Relaxed structures: P4/mbm Nb3Si2(111) on Fm-3m Ba2MgWO6(111)

2 cells of Nb3Si2(111) on 4 of Ba2MgWO6(111), with [1-10] along [11-2]; the film is strained by +4.1% and −3.2% in the plane and −0.3% along its normal. The learned potential PET-MAD placed the film on the substrate, for up to three pairs of terminations. DFT then relaxed up to 6 Å on each side of the interface, with the rest of the substrate held and the rest of the film rigid, and the same atoms of each slab alone.

The interface (32 Ba, 16 Mg, 60 Nb, 96 O, 40 Si and 16 W atoms), relaxed in r2SCAN+rVV10:
260
Lattice="-8.5656 -4.9454 0 5.7104 -9.8907 0 0 0 46.08" pbc="T T F"
Mg -0.005 -6.597 6.743
Mg -2.86 -1.651 6.743
O 2.851 -9.79 7.305
O 1.514 -7.47 7.311
O -0.004 -4.844 7.305
O -1.342 -2.525 7.311
Ba -5.577 -9.816 7.389
O -1.506 -7.465 7.362
Ba -8.432 -4.871 7.389
O -4.362 -2.52 7.362
O -1.346 -12.405 7.521
Ba -0.141 -9.973 7.51
O -2.852 -9.802 7.523
O -4.202 -7.46 7.521
O 4.201 -7.463 7.462
Ba -2.996 -5.028 7.51
O -5.707 -4.857 7.523
O 1.346 -2.517 7.462
W -2.891 -8.264 8.524
W 2.895 -8.22 8.475
W -5.747 -3.318 8.524
W 0.039 -3.275 8.475
O 4.206 -9.068 9.605
O 1.475 -9.043 9.588
O 2.819 -6.665 9.609
O -1.38 -4.097 9.588
O 1.351 -4.123 9.605
O -0.036 -1.72 9.609
O 0.042 -11.592 9.669
Ba -2.846 -11.535 9.668
O -4.229 -9.036 9.687
O -1.451 -9.007 9.669
Ba -5.702 -6.59 9.668
O -2.813 -6.647 9.669
O -7.084 -4.091 9.687
O -4.306 -4.062 9.669
Ba -0.018 -6.606 9.826
Ba -2.873 -1.66 9.826
Mg -5.709 -9.89 10.876
Mg 0 -9.891 10.863
Mg -8.564 -4.945 10.876
Mg -2.856 -4.946 10.863
Ba -2.855 -8.242 12.05
Ba 2.855 -8.242 12.05
Ba -5.71 -3.297 12.05
Ba 0 -3.297 12.05
O -2.855 -13.115 12.101
O -4.22 -10.751 12.101
O -1.49 -10.751 12.101
O 1.49 -10.751 12.101
O -5.71 -8.17 12.101
O 0 -8.17 12.101
O -7.075 -5.806 12.101
O -4.346 -5.806 12.101
O -1.365 -5.806 12.101
O 1.365 -5.806 12.101
O -2.855 -3.224 12.101
O -1.49 -0.86 12.101
W -2.855 -11.539 13.215
W -5.71 -6.594 13.215
W 0 -6.594 13.215
W -2.855 -1.648 13.215
O -4.22 -12.327 14.33
O -1.49 -12.327 14.33
O -2.855 -9.963 14.33
O 2.855 -9.963 14.33
O -7.075 -7.382 14.33
O -4.346 -7.382 14.33
O -1.365 -7.382 14.33
O 1.365 -7.382 14.33
O -5.71 -5.018 14.33
O 0 -5.018 14.33
O -4.22 -2.436 14.33
O -1.49 -2.436 14.33
Ba 0 -9.891 14.381
Ba -2.855 -4.945 14.381
Ba 2.855 -4.945 14.381
Ba 0 0 14.381
Mg -2.855 -8.242 15.547
Mg 2.855 -8.242 15.547
Mg -5.71 -3.297 15.547
Mg 0 -3.297 15.547
Ba -2.855 -11.539 16.712
Ba -5.71 -6.594 16.712
Ba 0 -6.594 16.712
Ba -2.855 -1.648 16.712
O 0 -11.467 16.764
O -4.346 -9.103 16.764
O -1.365 -9.103 16.764
O 1.365 -9.103 16.764
O 4.346 -9.103 16.764
O -2.855 -6.521 16.764
O 2.855 -6.521 16.764
O -7.201 -4.157 16.764
O -4.22 -4.157 16.764
O -1.49 -4.157 16.764
O 1.49 -4.157 16.764
O 0 -1.576 16.764
W 0 -9.891 17.878
W -2.855 -4.945 17.878
W 2.855 -4.945 17.878
W 0 0 17.878
O -2.855 -13.26 18.992
O -4.346 -10.679 18.992
O -1.365 -10.679 18.992
O 1.365 -10.679 18.992
O -5.71 -8.315 18.992
O 0 -8.315 18.992
Ba -2.855 -8.242 19.044
Ba 2.855 -8.242 19.044
O -7.201 -5.733 18.992
O -4.22 -5.733 18.992
O -1.49 -5.733 18.992
O 1.49 -5.733 18.992
O -2.855 -3.369 18.992
Ba -5.71 -3.297 19.044
Ba 0 -3.297 19.044
O -1.365 -0.788 18.992
Mg -2.866 -11.601 20.21
Mg 0.058 -6.551 20.229
Mg -2.836 -1.653 20.164
Mg -5.772 -6.556 20.253
O -1.358 -12.354 21.341
Ba 0.023 -9.944 21.298
O -5.717 -4.855 21.337
Ba -2.885 -4.939 21.312
O -4.339 -2.525 21.304
Ba 5.689 -9.896 21.38
O 2.908 -9.819 21.391
O 4.276 -7.522 21.443
O 1.547 -7.426 21.361
O 0.022 -4.869 21.354
O -1.318 -2.46 21.39
Ba -5.723 -9.838 21.485
O 1.337 -2.397 21.547
O -2.897 -9.79 21.693
O -4.143 -7.391 21.738
O -1.416 -7.492 21.821
W -0.04 -13.2 22.503
W 2.815 -8.204 22.536
W -0.03 -3.372 22.598
W -2.819 -8.264 22.78
Ba -2.874 -1.689 23.333
O -1.479 -4.285 23.412
O -1.4 -13.945 23.479
O 0.036 -11.574 23.492
O 1.377 -9 23.47
O -4.365 -4.133 23.531
O 1.347 -4.147 23.514
O 2.923 -6.704 23.553
Ba -2.901 -11.695 23.728
O 4.169 -9.108 23.854
Ba -6.017 -6.464 23.868
Ba 0.242 -6.488 23.897
O -4.332 -8.702 24.025
O -0.255 -2.117 24.074
O -1.765 -9.234 24.152
O -2.644 -6.725 24.202
Mg 0.162 -9.987 24.643
Mg -2.9 -4.666 24.696
Si 4.655 -9.378 25.541
Si -4.436 -8.699 25.736
Si -2.357 -6.979 25.911
Si 2.697 -10.687 26.177
Nb -0.697 -2.076 26.232
Nb -2.064 -9.543 26.452
Si -0.896 -11.93 26.602
Si 0.48 -4.472 26.625
Nb -3.521 -12.35 27.269
Nb -6.375 -7.473 27.279
Nb -7.298 -4.493 27.349
Nb -2.073 -4.924 27.41
Nb -4.14 -2.785 27.422
Nb 0.7 -9.891 27.466
Nb -0.142 -6.969 27.455
Si -4.757 -5.349 27.53
Nb 2.923 -5.262 27.459
Si 2.39 -7.837 27.577
Nb -3.531 -7.487 28.245
Nb 3.722 -9.893 28.349
Si -3.39 -10.112 28.695
Si -1.921 -2.652 28.703
Si 0.195 -1.448 28.668
Si -1.279 -8.842 28.801
Nb -1.192 -11.446 29.191
Nb 0.262 -4.019 29.199
Si 1.508 -6.274 29.415
Si -5.623 -3.796 29.363
Nb -2.517 -14.058 30.091
Nb 1.754 -11.605 30.116
Nb -5.402 -9.135 30.105
Nb 0.968 -8.754 30.149
Nb 3.961 -7.019 30.128
Nb -1.11 -6.631 30.132
Nb -6.184 -6.273 30.108
Nb -3.178 -4.527 30.138
Si 3.42 -9.542 30.817
Si -3.727 -7.061 30.776
Nb -2.484 -9.253 31.081
Nb -1.006 -1.817 31.065
Si -2.399 -11.821 31.516
Si -0.253 -10.594 31.52
Si -0.971 -4.403 31.516
Si 1.175 -3.176 31.52
Nb -0.187 -13.178 31.969
Nb 1.241 -5.76 31.969
Si 2.49 -7.933 32.244
Si -4.648 -5.46 32.244
Nb -4.393 -10.838 32.921
Nb 1.976 -10.459 32.923
Nb 4.942 -8.745 32.92
Nb -0.11 -8.368 32.921
Nb -5.162 -7.987 32.923
Nb -2.196 -6.273 32.92
Nb -7.248 -5.895 32.921
Nb -2.965 -3.42 32.921
Si -2.708 -8.801 33.599
Si -1.281 -1.383 33.599
Nb -1.46 -10.974 33.874
Nb -0.033 -3.556 33.874
Si -1.389 -13.574 34.316
Si 0.755 -12.337 34.317
Si 0.039 -6.156 34.316
Si 2.183 -4.919 34.317
Nb 2.249 -7.509 34.75
Nb -4.889 -5.036 34.75
Si 3.508 -9.686 35.056
Si -3.63 -7.213 35.056
Nb -3.367 -12.593 35.738
Nb 0.897 -10.133 35.739
Nb -4.168 -9.723 35.734
Nb -1.184 -8.001 35.733
Nb -6.241 -7.661 35.739
Nb -1.939 -5.175 35.738
Nb -2.74 -2.305 35.734
Nb 0.243 -0.583 35.733
Si -1.732 -10.503 36.423
Si -0.305 -3.085 36.423
Nb -0.445 -12.733 36.666
Nb 0.983 -5.315 36.666
Si 1.053 -7.923 37.081
Si 3.204 -6.679 37.074
Si -6.085 -5.451 37.081
Si -3.934 -4.206 37.074
Nb 3.264 -9.255 37.55
Nb -3.874 -6.782 37.55
Si -2.631 -8.94 38.24
Si -1.203 -1.522 38.24
Nb -3.104 -11.555 38.358
Nb -0.136 -9.847 38.359
Nb -1.676 -4.137 38.358
Nb 1.292 -2.429 38.359
Nb -2.297 -14.28 38.453
Nb 1.825 -11.906 38.452
Nb -5.313 -9.434 38.452
Nb -0.869 -6.862 38.453
Nb 2.018 -7.094 39.229
Nb -5.12 -4.621 39.229
Si -0.713 -12.266 39.349
Si 0.714 -4.848 39.349

The strained slab of P4/mbm Nb3Si2(111) alone (60 Nb and 40 Si atoms), relaxed in r2SCAN+rVV10:
100
Lattice="-8.5656 -4.9454 0 5.7104 -9.8907 0 0 0 26.88" pbc="T T F"
Si 2.745 -10.78 6.729
Si 4.826 -9.578 6.729
Si -4.393 -8.307 6.729
Si -2.312 -7.106 6.729
Si -0.912 -11.934 7.344
Nb -2.233 -9.645 7.328
Si 0.516 -4.516 7.344
Nb -0.806 -2.227 7.328
Nb -3.481 -12.356 8.108
Nb 0.737 -9.92 8.108
Nb -6.401 -7.448 8.109
Nb -2.053 -4.938 8.108
Nb -0.108 -7.009 8.23
Nb 2.986 -5.223 8.23
Nb -7.246 -4.536 8.23
Nb -4.152 -2.75 8.23
Si 2.437 -7.844 8.327
Si -4.701 -5.372 8.326
Nb 3.663 -9.966 9.135
Nb -3.475 -7.494 9.135
Si -3.376 -10.14 9.556
Si -1.233 -8.903 9.557
Si -1.948 -2.722 9.556
Si 0.194 -1.485 9.557
Nb -1.175 -11.477 9.996
Nb 0.252 -4.059 9.996
Si 1.54 -6.291 10.178
Si -5.598 -3.818 10.178
Nb -2.513 -14.077 10.908
Nb 1.746 -11.62 10.908
Nb -5.392 -9.147 10.908
Nb 0.984 -8.774 10.931
Nb 3.966 -7.05 10.93
Nb -1.085 -6.659 10.908
Nb -6.154 -6.301 10.931
Nb -3.172 -4.577 10.93
Si 3.43 -9.565 11.619
Si -3.708 -7.092 11.619
Nb -2.447 -9.27 11.886
Nb -1.019 -1.852 11.886
Si -2.388 -11.85 12.321
Si -0.242 -10.624 12.324
Si -0.96 -4.432 12.321
Si 1.185 -3.206 12.324
Nb -0.176 -13.208 12.774
Nb 1.252 -5.79 12.774
Si 2.501 -7.962 13.049
Si -4.637 -5.49 13.049
Nb -4.382 -10.868 13.726
Nb 1.987 -10.489 13.728
Nb 4.953 -8.775 13.725
Nb -0.099 -8.397 13.726
Nb -5.151 -8.016 13.728
Nb -2.185 -6.302 13.725
Nb -7.237 -5.925 13.726
Nb -2.954 -3.45 13.726
Si -2.697 -8.83 14.404
Si -1.27 -1.412 14.404
Nb -1.449 -11.004 14.679
Nb -0.022 -3.586 14.679
Si -1.378 -13.603 15.121
Si 0.766 -12.366 15.122
Si 0.049 -6.185 15.121
Si 2.194 -4.948 15.122
Nb 2.26 -7.539 15.555
Nb -4.878 -5.066 15.555
Si 3.519 -9.715 15.861
Si -3.619 -7.242 15.861
Nb -3.356 -12.623 16.542
Nb 0.908 -10.163 16.544
Nb -4.157 -9.752 16.539
Nb -1.173 -8.031 16.538
Nb -6.23 -7.69 16.544
Nb -1.929 -5.204 16.542
Nb -2.73 -2.334 16.539
Nb 0.254 -0.613 16.538
Si -1.722 -10.532 17.228
Si -0.294 -3.114 17.228
Nb -0.434 -12.762 17.471
Nb 0.994 -5.344 17.471
Si 1.064 -7.953 17.886
Si 3.215 -6.708 17.878
Si -6.074 -5.48 17.886
Si -3.923 -4.235 17.878
Nb 3.275 -9.284 18.355
Nb -3.863 -6.812 18.355
Si -2.62 -8.97 19.045
Si -1.192 -1.551 19.045
Nb -3.093 -11.585 19.163
Nb -0.125 -9.877 19.164
Nb -1.665 -4.166 19.163
Nb 1.303 -2.458 19.164
Nb -2.286 -14.309 19.257
Nb 1.836 -11.936 19.257
Nb -5.302 -9.463 19.257
Nb -0.858 -6.891 19.257
Nb 2.028 -7.123 20.034
Nb -5.11 -4.65 20.034
Si -0.702 -12.296 20.154
Si 0.725 -4.878 20.154
